Relaxed surfaces of Ag3Zn2Au2 (R-3m)

Miller indices refer to the conventional cell with roughly a = 2.8 Å, c = 48.4 Å. A slab's termination, or an adsorbate's site, needn't be the most stable one. Unless it was free, the lattice is the bulk crystal's, which may come from another functional.

A (0001) slab with OH added as an adsorbate (Ag21Au14HOZn14), relaxed in r2SCAN with the first 28 atoms held:
51
Lattice="-1.4557 7.564 0 -7.2785 2.5213 0 0 0 27.6896" pbc="T T F"
Au 0 0 5.964
Au -4.367 2.521 5.964
Au -1.456 2.521 5.964
Au -5.823 5.043 5.964
Au -2.911 5.043 5.964
Au -7.278 7.564 5.964
Au -4.367 7.564 5.964
Zn -2.911 1.681 8.071
Zn -7.278 4.202 8.071
Zn -4.367 4.202 8.071
Zn -1.456 4.202 8.071
Zn -5.823 6.724 8.071
Zn -2.911 6.724 8.071
Zn -7.278 9.245 8.071
Ag -1.456 0.84 10.214
Ag -5.823 3.362 10.214
Ag -2.911 3.362 10.214
Ag -7.278 5.883 10.214
Ag -4.367 5.883 10.214
Ag -1.456 5.883 10.214
Ag -5.823 8.404 10.214
Ag 0 0 12.595
Ag -4.367 2.521 12.595
Ag -1.456 2.521 12.595
Ag -5.823 5.043 12.595
Ag -2.911 5.043 12.595
Ag -7.278 7.564 12.595
Ag -4.367 7.564 12.595
Ag -2.901 1.676 14.957
Ag -7.282 4.194 14.968
Ag -4.394 4.208 15.002
Ag -1.471 4.214 14.98
Ag -5.822 6.73 14.956
Ag -2.906 6.722 14.951
Ag -7.255 9.238 14.991
Zn -1.455 0.802 17.122
Zn -5.884 3.315 17.149
Zn -2.948 3.33 17.067
Zn -7.255 5.905 17.068
Zn -4.362 5.961 17.105
Zn -1.458 5.954 17.11
Zn -5.76 8.378 17.142
Au -1.43 2.559 19.115
Au -2.925 5.007 19.092
Au -4.365 2.548 19.245
Au -5.805 5.089 19.185
Au -7.315 7.59 19.203
Au -7.224 2.576 19.277
Au -4.431 7.636 19.276
O -2.919 7.329 20.97
H -1.462 0.525 21.564

A (0001) slab with OH added as an adsorbate (Ag21Au14HOZn14), relaxed in r2SCAN with the first 28 atoms held:
51
Lattice="-1.4557 7.564 0 -7.2785 2.5213 0 0 0 27.6896" pbc="T T F"
Au 0 0 5.964
Au -4.367 2.521 5.964
Au -1.456 2.521 5.964
Au -5.823 5.043 5.964
Au -2.911 5.043 5.964
Au -7.278 7.564 5.964
Au -4.367 7.564 5.964
Zn -2.911 1.681 8.071
Zn -7.278 4.202 8.071
Zn -4.367 4.202 8.071
Zn -1.456 4.202 8.071
Zn -5.823 6.724 8.071
Zn -2.911 6.724 8.071
Zn -7.278 9.245 8.071
Ag -1.456 0.84 10.214
Ag -5.823 3.362 10.214
Ag -2.911 3.362 10.214
Ag -7.278 5.883 10.214
Ag -4.367 5.883 10.214
Ag -1.456 5.883 10.214
Ag -5.823 8.404 10.214
Ag 0 0 12.595
Ag -4.367 2.521 12.595
Ag -1.456 2.521 12.595
Ag -5.823 5.043 12.595
Ag -2.911 5.043 12.595
Ag -7.278 7.564 12.595
Ag -4.367 7.564 12.595
Ag -2.911 1.681 14.936
Ag -7.272 4.188 14.981
Ag -4.358 4.214 14.981
Ag -1.456 4.194 14.969
Ag -5.838 6.725 14.981
Ag -2.918 6.728 14.969
Ag -7.271 9.249 14.969
Zn -1.515 0.878 17.111
Zn -2.914 3.292 17.111
Zn -5.803 3.372 17.11
Zn -7.279 5.861 17.11
Zn -4.386 5.895 17.11
Zn -1.456 5.883 17.061
Zn -5.761 8.437 17.111
Au -4.487 2.593 19.199
Au -1.333 2.589 19.199
Au -2.876 4.997 19.15
Au -4.37 7.424 19.199
Au -7.256 7.618 19.15
Au -1.513 7.556 19.15
Au -5.823 5.043 19.276
O -2.911 1.681 20.704
H -2.911 1.681 21.669

A (0001) slab with OH added as an adsorbate (Ag21Au14HOZn14), relaxed in r2SCAN with the first 28 atoms held:
51
Lattice="-1.4557 7.564 0 -7.2785 2.5213 0 0 0 27.6896" pbc="T T F"
Au 0 0 5.964
Au -4.367 2.521 5.964
Au -1.456 2.521 5.964
Au -5.823 5.043 5.964
Au -2.911 5.043 5.964
Au -7.278 7.564 5.964
Au -4.367 7.564 5.964
Zn -2.911 1.681 8.071
Zn -7.278 4.202 8.071
Zn -4.367 4.202 8.071
Zn -1.456 4.202 8.071
Zn -5.823 6.724 8.071
Zn -2.911 6.724 8.071
Zn -7.278 9.245 8.071
Ag -1.456 0.84 10.214
Ag -5.823 3.362 10.214
Ag -2.911 3.362 10.214
Ag -7.278 5.883 10.214
Ag -4.367 5.883 10.214
Ag -1.456 5.883 10.214
Ag -5.823 8.404 10.214
Ag 0 0 12.595
Ag -4.367 2.521 12.595
Ag -1.456 2.521 12.595
Ag -5.823 5.043 12.595
Ag -2.911 5.043 12.595
Ag -7.278 7.564 12.595
Ag -4.367 7.564 12.595
Ag -2.902 1.682 14.964
Ag -7.284 4.197 14.963
Ag -4.37 4.204 15.002
Ag -1.463 4.22 14.968
Ag -5.831 6.714 14.965
Ag -2.914 6.734 14.963
Ag -7.262 9.244 14.965
Zn -1.452 0.843 17.14
Zn -5.862 3.326 17.104
Zn -2.872 3.355 17.097
Zn -7.316 5.881 17.096
Zn -4.377 5.931 17.097
Zn -1.44 5.933 17.104
Zn -5.796 8.375 17.099
Au -4.341 2.534 19.174
Au -1.445 2.6 19.196
Au -5.829 5.024 19.166
Au -2.933 5.066 19.166
Au -7.279 7.567 19.23
Au -4.436 7.551 19.201
Au -8.676 10.041 19.219
O -1.428 0.81 20.83
H -1.384 0.74 21.791

A (0001) slab with O2H added as an adsorbate (Ag21Au14HO2Zn14), relaxed in r2SCAN with the first 28 atoms held:
52
Lattice="-1.4557 7.564 0 -7.2785 2.5213 0 0 0 27.6896" pbc="T T F"
Au 0 0 5.964
Au -4.367 2.521 5.964
Au -1.456 2.521 5.964
Au -5.823 5.043 5.964
Au -2.911 5.043 5.964
Au -7.278 7.564 5.964
Au -4.367 7.564 5.964
Zn -2.911 1.681 8.071
Zn -7.278 4.202 8.071
Zn -4.367 4.202 8.071
Zn -1.456 4.202 8.071
Zn -5.823 6.724 8.071
Zn -2.911 6.724 8.071
Zn -7.278 9.245 8.071
Ag -1.456 0.84 10.214
Ag -5.823 3.362 10.214
Ag -2.911 3.362 10.214
Ag -7.278 5.883 10.214
Ag -4.367 5.883 10.214
Ag -1.456 5.883 10.214
Ag -5.823 8.404 10.214
Ag 0 0 12.595
Ag -4.367 2.521 12.595
Ag -1.456 2.521 12.595
Ag -5.823 5.043 12.595
Ag -2.911 5.043 12.595
Ag -7.278 7.564 12.595
Ag -4.367 7.564 12.595
Ag -2.917 1.679 14.95
Ag -7.276 4.19 14.965
Ag -4.353 4.222 14.991
Ag -1.459 4.192 14.958
Ag -5.843 6.719 14.991
Ag -2.915 6.728 14.964
Ag -7.266 9.249 14.972
Zn -1.49 0.861 17.105
Zn -2.886 3.304 17.114
Zn -5.806 3.391 17.084
Zn -7.327 5.844 17.119
Zn -4.378 5.939 17.125
Zn -1.443 5.856 17.057
Zn -5.772 8.412 17.119
Au -1.456 7.523 19.119
Au -1.373 2.53 19.238
Au -4.438 2.575 19.156
Au -2.879 5.003 19.156
Au -5.813 5.061 19.226
Au -4.342 7.503 19.232
Au -7.249 7.577 19.18
O -2.312 1.34 21.042
O -3.47 2.121 21.469
H -3.961 1.463 21.98

A (0001) slab with O2H added as an adsorbate (Ag21Au14HO2Zn14), relaxed in r2SCAN with the first 28 atoms held:
52
Lattice="-1.4557 7.564 0 -7.2785 2.5213 0 0 0 27.6896" pbc="T T F"
Au 0 0 5.964
Au -4.367 2.521 5.964
Au -1.456 2.521 5.964
Au -5.823 5.043 5.964
Au -2.911 5.043 5.964
Au -7.278 7.564 5.964
Au -4.367 7.564 5.964
Zn -2.911 1.681 8.071
Zn -7.278 4.202 8.071
Zn -4.367 4.202 8.071
Zn -1.456 4.202 8.071
Zn -5.823 6.724 8.071
Zn -2.911 6.724 8.071
Zn -7.278 9.245 8.071
Ag -1.456 0.84 10.214
Ag -5.823 3.362 10.214
Ag -2.911 3.362 10.214
Ag -7.278 5.883 10.214
Ag -4.367 5.883 10.214
Ag -1.456 5.883 10.214
Ag -5.823 8.404 10.214
Ag 0 0 12.595
Ag -4.367 2.521 12.595
Ag -1.456 2.521 12.595
Ag -5.823 5.043 12.595
Ag -2.911 5.043 12.595
Ag -7.278 7.564 12.595
Ag -4.367 7.564 12.595
Ag -2.917 1.682 14.954
Ag -7.294 4.191 14.973
Ag -4.363 4.228 14.998
Ag -1.459 4.203 14.957
Ag -5.838 6.713 14.961
Ag -2.91 6.732 14.964
Ag -7.258 9.244 14.986
Zn -1.515 0.839 17.133
Zn -2.875 3.336 17.093
Zn -5.84 3.386 17.073
Zn -7.308 5.873 17.105
Zn -1.46 5.866 17.074
Zn -4.378 5.984 17.133
Zn -5.758 8.352 17.122
Au -4.385 2.547 19.129
Au -8.724 10.06 19.136
Au -1.42 2.545 19.217
Au -5.83 5.034 19.186
Au -2.922 5.027 19.162
Au -7.287 7.584 19.192
Au -4.386 7.562 19.292
O -4.021 7.92 21.389
O -1.881 1.623 21.541
H -2.567 2.16 21.964
